Relaxed structures from a DFT study of the reaction CH3S* + H* → MeSH at a full inhibitor layer of methanethiol (bound by MeSH + OH* → CH3S* + H2O; 3.3 per nm²) on amorphous HfO2 with 6.7 OH per nm²

They can include metastable forms and reference structures, such as a clean host or a free molecule. Learned potentials proposed many of the starting structures, and made any amorphous part.

A slab (C4H22Hf28O59S4), relaxed in r2SCAN+rVV10 with the first 49 atoms held:
117
Lattice="11.0452 0 0 -0.3012 10.8186 0 0 0 30" pbc="T T F"
H 3.936 6.808 6
O 4.147 7.473 6.655
H 0.503 1.544 7.021
H 2.618 3.776 7.005
O 1.034 0.885 7.479
O 1.971 3.436 7.627
H 6.892 8.544 7.691
O 1.544 9.102 7.87
O 9.528 8.735 8.066
Hf 3.057 7.979 8.209
H 4.377 10.627 8.22
O 2.018 6.307 8.3
O 4.565 9.685 8.312
O 6.901 8.257 8.61
Hf -0.088 9.996 8.559
O 10.165 4.413 8.75
Hf 2.333 1.742 8.914
O 4.261 1.958 8.916
Hf 1.026 4.792 8.981
H 6.879 6.044 8.958
O 9.872 0.572 9.287
O 6.962 5.309 9.578
O 7.571 2.533 9.751
Hf 8.725 8.243 9.782
O 1.72 0.124 9.932
Hf 5.617 9.168 10.042
O 1.548 3.061 10.13
Hf 8.717 4.309 10.109
O 3.958 7.954 10.117
Hf 5.618 2.347 10.356
O 9.403 6.454 10.389
O 10.53 9.066 10.431
O 5.564 0.263 10.567
Hf 8.797 1.012 10.78
O 7.66 9.826 10.836
O 0.983 5.385 10.872
O 5.046 4.194 10.951
O 6.887 7.56 10.973
O 9.74 2.813 11.216
Hf 6.206 5.764 11.69
O 1.466 8.172 11.661
Hf 0.733 10.249 11.7
Hf -0.152 6.857 11.828
Hf 0.517 3.438 11.92
O 7.726 4.499 11.956
O 4.279 2.079 12.061
O 6.846 1.814 12.203
Hf 3.387 7.977 12.179
O 5.192 9.052 12.168
O 9.969 0.188 12.259
O 1.006 1.5 12.358
O 4.178 6.152 12.359
O 10.28 5.031 12.612
O 2.803 10.185 12.59
Hf 5.131 0.316 12.68
Hf 7.379 8.716 12.736
Hf 4.023 3.962 12.799
O 9.398 8.117 12.798
O 2.04 4.133 13.184
O 6.825 6.869 13.394
O 6.659 10.449 13.541
Hf 7.379 3.185 13.599
O 5.775 4.395 13.61
O 0.424 9.891 13.71
O 0.398 6.846 13.909
Hf 10.777 1.071 13.991
O 8.839 1.795 14.279
O -0.025 3.14 14.264
O 3.036 8.063 14.265
O 3.797 2.779 14.534
O 4.42 0.164 14.643
Hf 10.279 5.124 14.595
Hf 10.132 8.61 14.744
Hf 2.225 10.091 14.74
O 8.276 4.736 14.834
O 7.896 8.702 14.913
O 6.465 1.934 15.048
O 1.574 1.157 15.054
Hf 1.934 3.319 15.143
H 4.875 7.496 15.136
Hf 7.879 0.257 15.153
Hf 7.502 6.657 15.266
O 9.572 10.535 15.346
O 3.287 5.211 15.432
Hf 1.881 6.831 15.414
O 9.517 6.829 15.6
O 5.461 7.076 15.791
O 0.91 8.598 15.836
O 0.817 5.025 15.858
Hf 4.632 1.715 15.998
H 6.312 3.599 16.831
O 2.865 2.66 16.923
O 5.349 3.615 16.854
Hf 4.51 5.551 16.923
O 3.038 7.108 17.161
S 3.113 10.403 17.21
S 6.748 0.512 17.414
H 8.287 4.057 17.516
H 3.158 8.028 17.463
H 1.355 0.744 17.648
H 2.967 3.206 17.737
H 5.834 9.004 17.707
S 7.001 6.105 17.762
H 1.016 9.879 18.234
C 1.613 10.786 18.164
C 6.297 9.764 18.332
C 7.966 4.681 18.351
H 7.287 9.437 18.643
H 8.848 5.052 18.869
H 7.355 4.098 19.039
H 1.496 5.832 19.029
S 3.657 4.726 19.139
H 2.2 0.312 19.155
H 5.675 9.94 19.207
C 2.308 5.787 19.752
H 2.674 6.794 19.941
H 1.946 5.358 20.684

A slab (C3H18Hf28O59S3), relaxed in r2SCAN+rVV10 with the first 49 atoms held:
111
Lattice="11.0452 0 0 -0.3012 10.8186 0 0 0 30" pbc="T T F"
H 3.936 6.808 6
O 4.147 7.473 6.655
H 0.503 1.544 7.021
H 2.618 3.776 7.005
O 1.034 0.885 7.479
O 1.971 3.436 7.627
H 6.892 8.544 7.691
O 1.544 9.102 7.87
O 9.528 8.735 8.066
Hf 3.057 7.979 8.209
H 4.377 10.627 8.22
O 2.018 6.307 8.3
O 4.565 9.685 8.312
O 6.901 8.257 8.61
Hf -0.088 9.996 8.559
O 10.165 4.413 8.75
Hf 2.333 1.742 8.914
O 4.261 1.958 8.916
Hf 1.026 4.792 8.981
H 6.879 6.044 8.958
O 9.872 0.572 9.287
O 6.962 5.309 9.578
O 7.571 2.533 9.751
Hf 8.725 8.243 9.782
O 1.72 0.124 9.932
Hf 5.617 9.168 10.042
O 1.548 3.061 10.13
Hf 8.717 4.309 10.109
O 3.958 7.954 10.117
Hf 5.618 2.347 10.356
O 9.403 6.454 10.389
O 10.53 9.066 10.431
O 5.564 0.263 10.567
Hf 8.797 1.012 10.78
O 7.66 9.826 10.836
O 0.983 5.385 10.872
O 5.046 4.194 10.951
O 6.887 7.56 10.973
O 9.74 2.813 11.216
Hf 6.206 5.764 11.69
O 1.466 8.172 11.661
Hf 0.733 10.249 11.7
Hf -0.152 6.857 11.828
Hf 0.517 3.438 11.92
O 7.726 4.499 11.956
O 4.279 2.079 12.061
O 6.846 1.814 12.203
Hf 3.387 7.977 12.179
O 5.192 9.052 12.168
O 9.958 0.197 12.259
O 1.004 1.491 12.361
O 4.187 6.156 12.352
O 10.291 5.026 12.621
O 2.804 10.2 12.613
Hf 5.137 0.329 12.698
Hf 7.387 8.708 12.739
Hf 4.028 3.986 12.801
O 9.396 8.12 12.794
O 2.037 4.103 13.172
O 6.851 6.859 13.383
Hf 7.43 3.203 13.575
O 5.798 4.376 13.596
O 6.64 10.443 13.56
O 0.396 9.88 13.672
O 0.376 6.868 13.927
Hf 10.778 1.068 14.002
O 3.05 8.054 14.248
O 8.843 1.776 14.299
O -0.009 3.133 14.281
O 3.803 2.742 14.471
Hf 10.317 5.149 14.613
Hf 2.183 10.049 14.66
O 4.343 0.101 14.827
O 8.303 4.738 14.834
Hf 10.15 8.585 14.751
O 7.903 8.7 14.906
O 6.489 1.928 14.981
H 4.902 7.46 15.032
O 1.578 1.109 15.065
Hf 1.952 3.313 15.142
Hf 7.881 0.221 15.166
O 3.314 5.143 15.33
Hf 7.508 6.645 15.274
O 9.574 10.519 15.344
Hf 1.965 6.82 15.518
O 9.528 6.834 15.639
O 5.477 7.058 15.706
O 0.987 8.688 15.805
Hf 4.728 1.826 15.928
O 0.849 5.008 15.873
O 5.4 3.651 16.795
H 6.359 3.728 16.797
O 2.948 2.52 16.9
Hf 4.441 5.627 16.92
O 3.047 7.004 17.131
H 5.13 9.041 17.325
S 6.553 0.378 17.387
H 3.048 3.088 17.714
H 8.288 4.152 17.669
S 6.952 6.187 17.772
C 5.721 9.585 18.059
H 6.596 9.001 18.331
C 7.893 4.79 18.462
H 5.125 9.776 18.948
H 8.727 5.184 19.039
H 1.417 5.475 18.975
H 7.236 4.214 19.112
S 3.669 4.578 19.084
C 2.241 5.541 19.684
H 2.519 6.585 19.801
H 1.933 5.131 20.644
